Relaxed structures: InAs/InAs0.1875P0.8125 on InAs(001)

Each layer is strained to the substrate's lattice, and an alloy is one quasirandom cell.

Bulk InAs0.1875P0.8125, strained in its (001) plane (InAs0.1875P0.8125), relaxed in r2SCAN+rVV10:
{"group": "C2", "cell": {"a": 12.172, "b": 12.172, "c": 11.465, "beta": 90.0}, "sites": [["As", "2a", 0, 0.2516, 0], ["As", "4c", 0.0002, 0.9992, 0.251], ["In", "4c", 0.1242, 0.6249, 0.3751], ["In", "4c", 0.1243, 0.6247, 0.874], ["In", "4c", 0.1245, 0.3755, 0.6258], ["In", "4c", 0.1269, 0.3778, 0.129], ["In", "4c", 0.127, 0.8724, 0.6211], ["In", "4c", 0.1273, 0.8724, 0.1221], ["In", "4c", 0.1274, 0.1275, 0.3781], ["In", "4c", 0.1299, 0.1249, 0.8749], ["P", "2a", 0, 0.7483, 0], ["P", "2b", 0, 0.2517, 0.5], ["P", "2b", 0, 0.7484, 0.5], ["P", "4c", 0, 0.5008, 0.7489], ["P", "4c", 0.2482, 0.4999, 0.9996], ["P", "4c", 0.2483, 0.5, 0.5001], ["P", "4c", 0.2491, 0.75, 0.7492], ["P", "4c", 0.2492, 0.7501, 0.2513]]}

A superlattice of the two layers (29 As, 48 In and 19 P atoms), relaxed in r2SCAN:
96
Lattice="8.6069 0 0 0 8.6069 0 0 0 35.455" pbc="T T T"
In 4.314 4.308 0.737
In 4.302 8.602 0.723
In 8.596 4.345 0.772
In 0.001 8.564 0.757
As 2.161 4.312 2.261
As 6.446 4.312 2.282
As 2.161 8.598 2.261
As 6.446 8.598 2.261
In 6.454 2.147 3.779
In 2.153 2.152 3.773
In 2.162 6.455 3.79
In 6.445 6.46 3.797
As 0.002 2.15 5.298
As 4.302 2.15 5.301
As 0.002 6.456 5.303
As 4.302 6.456 5.322
In 0.001 0.001 6.824
In 4.302 0.004 6.831
In 0 4.302 6.822
In 4.303 4.298 6.829
As 2.15 0.001 8.347
As 6.457 0.001 8.347
As 2.15 4.302 8.347
As 6.457 4.302 8.347
In 2.151 2.151 9.867
In 6.456 2.151 9.869
In 2.151 6.456 9.866
In 6.455 6.455 9.867
As 0.001 2.15 11.386
As 4.302 2.15 11.388
As 0.001 6.457 11.387
As 4.302 6.457 11.387
In 0 0.001 12.908
In 4.304 0 12.911
In 0.005 4.302 12.902
In 4.299 4.303 12.904
As 2.15 0.002 14.431
As 6.457 0.002 14.431
As 2.15 4.301 14.431
As 6.457 4.301 14.41
In 6.456 2.162 15.943
In 6.461 6.444 15.934
In 2.146 6.456 15.949
In 2.151 2.151 15.957
As 4.31 6.446 17.444
As 4.31 2.161 17.467
As 8.6 2.161 17.471
As 8.6 6.446 17.468
In 8.561 0 18.975
In 0.002 4.304 19.007
In 4.302 4.316 18.988
In 4.348 8.596 18.956
P 2.161 4.314 20.424
P 6.447 4.312 20.407
As 2.16 8.598 20.425
P 6.446 8.597 20.432
In 6.413 2.164 21.819
In 2.199 2.194 21.868
In 2.156 6.415 21.904
In 6.451 6.441 21.856
P 4.321 2.167 23.305
As 8.594 2.166 23.296
P 4.319 6.44 23.301
P 8.591 6.438 23.294
In 4.314 4.307 24.744
In 4.347 8.604 24.699
In 8.563 8.563 24.73
In 8.599 4.344 24.776
P 2.159 4.31 26.172
P 6.449 4.31 26.175
As 2.159 8.601 26.174
P 6.448 8.6 26.179
In 2.151 2.195 27.631
In 6.456 2.161 27.585
In 2.156 6.414 27.641
In 6.45 6.446 27.596
P 4.318 2.167 29.026
P 8.591 2.167 29.027
P 4.318 6.44 29.026
P 8.591 6.44 29.029
In 8.564 0.001 30.423
In 4.344 8.602 30.411
In 4.317 4.31 30.46
In 8.593 4.303 30.471
P 2.158 4.312 31.87
P 6.448 4.311 31.894
As 2.157 8.599 31.876
P 6.447 8.599 31.879
In 2.199 2.196 33.316
In 6.41 2.15 33.285
In 6.452 6.455 33.322
In 2.153 6.412 33.352
P 4.312 2.158 34.767
As 8.6 2.158 34.758
P 4.31 6.449 34.759
P 8.599 6.448 34.757
